Relaxed point defects in Er6PtCl10 (P-1)

Each is one defect in a periodic cell, named by the atoms that it adds and removes. Nearby atoms may have rearranged, and its site needn't be the most stable one. Unless it was free, the lattice is the bulk crystal's, which may come from another functional.

One Cl vacancy (Cl29Er18Pt3, charge -1), relaxed in r2SCAN+rVV10:
50
Lattice="-3.6075 4.8582 7.8681 -5.8384 3.4031 -7.8994 -11.2543 -8.2549 -0.0253" pbc="T T T"
Pt -5.833 3.4 -7.892
Er -15.034 -4.258 -6.356
Er -6.941 2.144 -5.871
Cl -12.584 -3.877 -5.039
Cl -4.734 2.481 -4.26
Cl -8.069 0.981 -3.656
Cl -11.411 -0.931 -3.055
Cl -18.236 -1.018 -2.906
Cl -8.128 -2.971 -2.255
Cl -14.754 -2.946 -2.304
Cl -10.541 5.317 -2.276
Er -5.9 1.231 -2.051
Er -12.705 1.3 -2.072
Er -15.771 -0.643 -1.581
Er -9.126 -0.625 -1.473
Cl -11.392 -4.644 -1.398
Cl -13.903 3.679 -1.336
Cl -6.997 3.661 -1.345
Er -5.98 -2.29 -0.917
Er -12.557 -2.196 -0.851
Er -8.4 5.994 -0.89
Cl -17.199 1.704 -0.668
Cl -3.472 1.708 -0.655
Cl -10.332 1.895 -0.749
Pt -13.745 0.013 -0.033
Pt -6.976 -0.017 -0.03
Cl -17.235 -1.735 0.608
Cl -3.495 -1.722 0.625
Er -12.296 -5.989 0.83
Er -7.979 2.264 0.84
Er -14.723 2.277 0.89
Cl -6.798 -3.666 1.31
Cl -13.623 -3.635 1.289
Cl -9.299 4.642 1.327
Er -11.591 0.48 1.446
Er -4.929 0.548 1.529
Er -8.222 -1.3 1.893
Er -14.813 -1.261 1.984
Cl -12.538 2.952 2.149
Cl -10.151 -5.3 2.215
Cl -5.823 2.943 2.214
Cl -2.469 1.015 2.841
Cl -9.298 1.074 2.929
Cl -12.636 -0.952 3.594
Cl -5.926 -0.848 3.597
Cl -15.94 -2.498 4.21
Cl -9.097 -2.467 4.267
Cl -8.101 3.852 4.999
Er -13.739 -2.14 5.84
Er -5.657 4.273 6.313

One interstitial Pt atom (Cl30Er18Pt4, charge -3, atomic moments summing to 0.5 μB), loosely relaxed in r2SCAN+rVV10:
52
Lattice="-3.6075 4.8582 7.8681 -5.8384 3.4031 -7.8994 -11.2543 -8.2549 -0.0253" pbc="T T T"
Cl -9.478 1.546 -6.91
Er -15.097 -4.31 -6.471
Er -6.962 2.086 -6.213
Cl -12.889 -3.452 -5.111
Cl -5.115 2.719 -4.353
Cl -11.726 2.484 -4.202
Cl -14.843 0.827 -3.603
Cl -7.904 0.852 -3.649
Cl -17.658 -1.972 -3.052
Cl -11.34 -0.968 -2.818
Cl -10.415 5.052 -2.38
Cl -14.711 -2.905 -2.34
Cl -7.803 -2.926 -2.189
Er -5.759 1.252 -2
Er -12.732 1.225 -1.897
Er -8.884 -0.6 -1.558
Er -15.866 -0.645 -1.483
Cl -11.411 -4.46 -1.296
Cl -13.911 3.621 -1.297
Cl -6.958 3.553 -1.2
Er -8.265 6.031 -1.191
Er -12.771 -2.254 -0.764
Er -5.71 -2.215 -0.765
Cl -17.082 1.81 -0.673
Cl -10.332 1.652 -0.577
Cl -3.595 1.751 -0.546
Pt -6.886 0.003 0.037
Pt -13.827 -0.044 0.117
Er -12.392 -6.087 0.611
Cl -17.305 -1.756 0.587
Cl -10.291 -1.747 0.619
Cl -14.033 -3.859 0.917
Er -7.999 2.224 0.888
Er -14.806 2.224 0.971
Cl -9.287 4.63 1.157
Cl -6.758 -3.629 1.334
Er -4.847 0.574 1.607
Er -11.839 0.399 1.757
Cl -10.203 -5.286 1.929
Er -7.988 -1.308 2.033
Cl -12.568 2.987 2.159
Er -14.773 -1.598 2.287
Cl -5.876 2.934 2.396
Cl -2.386 0.927 2.738
Cl -9.324 0.951 2.93
Cl -13.42 0.196 3.891
Pt -13.732 -3.537 3.999
Cl -16.874 -1.65 4.031
Cl -7.873 3.896 5.145
Er -4.917 4.327 5.225
Er -13.55 -1.75 5.809
Pt -14.834 -3.402 7.575
